Relaxed structures from a DFT study of XeF2 adsorbed on bare Si0.5Ge0.5(100), with buckled dimers (p(2×2))

They can include metastable forms and reference structures, such as a clean host or a free molecule. Learned potentials proposed many of the starting structures, and made any amorphous part.

A slab (F2Ge28H16Si28Xe), relaxed in r2SCAN+rVV10 with the first 32 atoms held:
75
Lattice="11.0667 0 0 0 11.0667 0 0 0 31" pbc="T T F"
H 3.598 0.842 5.015
H 9.121 0.841 5.006
H 4.704 1.916 5.021
H 10.257 1.954 5.036
H 0.807 3.582 5.037
H 6.372 3.599 5.017
H 1.93 4.685 5.029
H 7.483 4.721 5.046
H 9.133 6.326 5.044
H 3.584 6.371 5
H 4.724 7.489 5.036
H 10.237 7.505 5.044
H 0.831 9.102 5.049
H 6.342 9.119 5.042
H 1.928 10.234 5.017
H 7.467 10.225 5.018
Ge 2.767 0 5.959
Ge 8.3 0 5.959
Si 0 2.767 5.959
Ge 5.533 2.767 5.959
Ge 2.767 5.533 5.959
Si 8.3 5.533 5.959
Si 0 8.3 5.959
Si 5.533 8.3 5.959
Si 1.383 1.383 7.343
Ge 6.917 1.383 7.343
Si 4.15 4.15 7.343
Ge 9.683 4.15 7.343
Si 1.383 6.917 7.343
Si 6.917 6.917 7.343
Ge 4.15 9.683 7.343
Ge 9.683 9.683 7.343
Si 2.735 2.814 8.679
Si 0.043 5.516 8.7
Ge 5.526 5.541 8.719
Ge 2.766 8.264 8.747
Si 8.241 8.31 8.682
Si 5.548 11.055 8.716
Ge 0.01 0.027 8.766
Ge 8.339 2.731 8.787
Ge 4.119 1.38 10.009
Si 6.937 4.167 10.04
Ge 9.654 6.914 9.979
Si 1.369 4.142 10.119
Si 1.43 9.698 10.068
Si 9.722 1.383 10.224
Ge 4.169 6.915 10.248
Ge 6.877 9.657 10.162
Ge 5.525 2.846 11.401
Si 8.215 5.591 11.353
Ge 11.051 8.328 11.39
Si 2.781 11.047 11.403
Si 0.085 2.726 11.539
Ge 2.725 5.472 11.624
Ge 8.357 11.016 11.607
Si 5.51 8.339 11.673
Ge 9.71 4.224 12.798
Ge 6.777 1.286 12.922
Si 1.525 1.364 12.877
Si 7.006 6.935 12.88
Si 4.025 9.75 12.909
Ge 4.085 3.986 13.023
Ge 1.411 7.043 13.001
Si 9.663 9.529 12.982
Si 0.667 10.386 13.598
Ge 7.628 3.391 13.687
Si 10.322 6.36 13.668
Si 5.937 5.153 14.002
Si 4.833 0.531 14.139
Ge 8.626 7.887 14.503
Ge 2.34 8.837 14.472
Ge 3.091 2.271 14.576
F 5.399 0.069 15.579
F 5.79 5.399 15.583
Xe 5.374 8.255 17.477

A slab (F2Ge28H16Si28Xe), relaxed in r2SCAN+rVV10 with the first 32 atoms held:
75
Lattice="11.0667 0 0 0 11.0667 0 0 0 31" pbc="T T F"
H 3.598 0.842 5.015
H 9.121 0.841 5.006
H 4.704 1.916 5.021
H 10.257 1.954 5.036
H 0.807 3.582 5.037
H 6.372 3.599 5.017
H 1.93 4.685 5.029
H 7.483 4.721 5.046
H 9.133 6.326 5.044
H 3.584 6.371 5
H 4.724 7.489 5.036
H 10.237 7.505 5.044
H 0.831 9.102 5.049
H 6.342 9.119 5.042
H 1.928 10.234 5.017
H 7.467 10.225 5.018
Ge 2.767 0 5.959
Ge 8.3 0 5.959
Si 0 2.767 5.959
Ge 5.533 2.767 5.959
Ge 2.767 5.533 5.959
Si 8.3 5.533 5.959
Si 0 8.3 5.959
Si 5.533 8.3 5.959
Si 1.383 1.383 7.343
Ge 6.917 1.383 7.343
Si 4.15 4.15 7.343
Ge 9.683 4.15 7.343
Si 1.383 6.917 7.343
Si 6.917 6.917 7.343
Ge 4.15 9.683 7.343
Ge 9.683 9.683 7.343
Si 2.708 2.813 8.666
Si 0.051 5.519 8.702
Ge 5.547 5.514 8.726
Ge 2.76 8.268 8.74
Si 8.27 8.309 8.694
Si 5.54 11.054 8.714
Ge 11.055 0.056 8.759
Ge 8.342 2.727 8.794
Ge 4.113 1.412 9.984
Ge 9.675 6.895 10.008
Si 1.403 9.71 10.03
Si 1.338 4.114 10.124
Si 6.968 4.163 10.075
Ge 4.17 6.902 10.213
Ge 6.907 9.681 10.152
Si 9.717 1.394 10.257
Si 2.711 0.038 11.351
Ge 5.535 2.794 11.409
Si 8.301 5.535 11.401
Ge 11.044 8.405 11.397
Si 0.01 2.793 11.61
Ge 2.738 5.451 11.58
Si 5.585 8.264 11.598
Ge 8.328 11.04 11.649
Si 4.15 9.754 12.767
Si 1.465 1.367 12.859
Ge 9.582 4.212 12.932
Ge 1.232 6.841 12.918
Si 7.06 6.911 12.889
Ge 6.938 1.493 13.016
Ge 4.082 4.006 13.044
Si 9.634 9.517 12.979
Si 6.205 4.865 13.637
Si 4.783 0.752 13.654
Ge 2.113 8.938 13.655
Si 0.374 10.654 13.966
Si 10.355 6.142 14.157
Ge 3.072 2.249 14.542
Ge 7.845 3.279 14.521
Ge 8.624 7.895 14.536
F 0.221 10.911 15.545
F 10.908 5.704 15.609
Xe 10.941 2.748 17.384

A slab (F2Ge28H16Si28Xe), relaxed in r2SCAN+rVV10 with the first 32 atoms held:
75
Lattice="11.0667 0 0 0 11.0667 0 0 0 31" pbc="T T F"
H 3.598 0.842 5.015
H 9.121 0.841 5.006
H 4.704 1.916 5.021
H 10.257 1.954 5.036
H 0.807 3.582 5.037
H 6.372 3.599 5.017
H 1.93 4.685 5.029
H 7.483 4.721 5.046
H 9.133 6.326 5.044
H 3.584 6.371 5
H 4.724 7.489 5.036
H 10.237 7.505 5.044
H 0.831 9.102 5.049
H 6.342 9.119 5.042
H 1.928 10.234 5.017
H 7.467 10.225 5.018
Ge 2.767 0 5.959
Ge 8.3 0 5.959
Si 0 2.767 5.959
Ge 5.533 2.767 5.959
Ge 2.767 5.533 5.959
Si 8.3 5.533 5.959
Si 0 8.3 5.959
Si 5.533 8.3 5.959
Si 1.383 1.383 7.343
Ge 6.917 1.383 7.343
Si 4.15 4.15 7.343
Ge 9.683 4.15 7.343
Si 1.383 6.917 7.343
Si 6.917 6.917 7.343
Ge 4.15 9.683 7.343
Ge 9.683 9.683 7.343
Si 2.715 2.807 8.667
Si 0.052 5.519 8.698
Ge 5.552 5.516 8.726
Ge 2.76 8.267 8.739
Si 8.262 8.315 8.694
Si 5.539 11.059 8.72
Ge 11.052 0.053 8.758
Ge 8.343 2.724 8.793
Ge 4.134 1.432 10
Ge 9.684 6.912 10
Si 1.427 9.735 10.026
Si 1.338 4.11 10.112
Si 6.97 4.159 10.076
Ge 4.17 6.9 10.211
Ge 6.904 9.684 10.163
Si 9.701 1.375 10.257
Si 2.74 0.04 11.358
Ge 5.584 2.784 11.429
Si 8.301 5.56 11.395
Ge 11.044 8.436 11.381
Si 0.033 2.752 11.581
Ge 2.764 5.411 11.566
Si 5.556 8.283 11.606
Ge 8.287 11.065 11.683
Si 4.146 9.791 12.778
Si 1.486 1.355 12.861
Ge 9.541 4.077 12.926
Ge 1.281 6.829 12.903
Si 7.008 6.884 12.874
Ge 6.814 1.448 13.041
Si 9.63 9.541 12.979
Ge 4.05 3.94 13.051
Si 6.156 4.83 13.625
Si 10.18 6.223 13.648
Ge 2.109 8.941 13.634
Si 0.381 10.655 13.97
Si 4.853 0.539 14.133
Ge 7.786 3.237 14.526
Ge 8.617 7.868 14.493
Ge 3.05 2.224 14.574
F 0.265 10.935 15.548
F 5.261 10.991 15.571
Xe 8.3 0.065 17.156

A slab (F2Ge28H16Si28Xe), relaxed in r2SCAN+rVV10 with the first 32 atoms held:
75
Lattice="11.0667 0 0 0 11.0667 0 0 0 31" pbc="T T F"
H 3.598 0.842 5.015
H 9.121 0.841 5.006
H 4.704 1.916 5.021
H 10.257 1.954 5.036
H 0.807 3.582 5.037
H 6.372 3.599 5.017
H 1.93 4.685 5.029
H 7.483 4.721 5.046
H 9.133 6.326 5.044
H 3.584 6.371 5
H 4.724 7.489 5.036
H 10.237 7.505 5.044
H 0.831 9.102 5.049
H 6.342 9.119 5.042
H 1.928 10.234 5.017
H 7.467 10.225 5.018
Ge 2.767 0 5.959
Ge 8.3 0 5.959
Si 0 2.767 5.959
Ge 5.533 2.767 5.959
Ge 2.767 5.533 5.959
Si 8.3 5.533 5.959
Si 0 8.3 5.959
Si 5.533 8.3 5.959
Si 1.383 1.383 7.343
Ge 6.917 1.383 7.343
Si 4.15 4.15 7.343
Ge 9.683 4.15 7.343
Si 1.383 6.917 7.343
Si 6.917 6.917 7.343
Ge 4.15 9.683 7.343
Ge 9.683 9.683 7.343
Si 2.715 2.813 8.67
Si 0.045 5.531 8.707
Ge 5.55 5.514 8.729
Ge 2.774 8.254 8.74
Si 8.252 8.319 8.688
Si 5.537 11.052 8.713
Ge 11.063 0.046 8.757
Ge 8.343 2.725 8.789
Ge 4.124 1.412 9.989
Ge 9.636 6.908 10
Si 1.42 9.702 10.022
Si 1.356 4.137 10.119
Si 6.958 4.142 10.075
Si 9.719 1.384 10.241
Ge 4.18 6.897 10.232
Ge 6.889 9.676 10.158
Si 2.762 11.059 11.345
Ge 5.515 2.794 11.414
Si 8.267 5.551 11.396
Ge 0.012 8.363 11.377
Ge 8.298 0.004 11.639
Si 0.022 2.793 11.564
Ge 2.769 5.425 11.608
Si 5.588 8.266 11.635
Si 1.493 1.389 12.811
Si 4.156 9.766 12.796
Ge 9.554 4.14 12.908
Si 7.008 6.831 12.904
Ge 1.332 6.918 12.913
Ge 6.963 1.545 13.035
Ge 4.177 4.014 13.04
Si 9.575 9.507 12.954
Si 0.469 10.529 13.582
Si 4.837 0.754 13.657
Si 10.28 6.239 13.705
Ge 2.25 8.904 13.987
Si 6.084 5.017 14.127
Ge 3.111 2.247 14.506
Ge 8.624 7.85 14.493
Ge 7.876 3.285 14.584
F 5.637 5.554 15.585
F 2.523 8.693 15.707
Xe 0.512 5.101 16.634
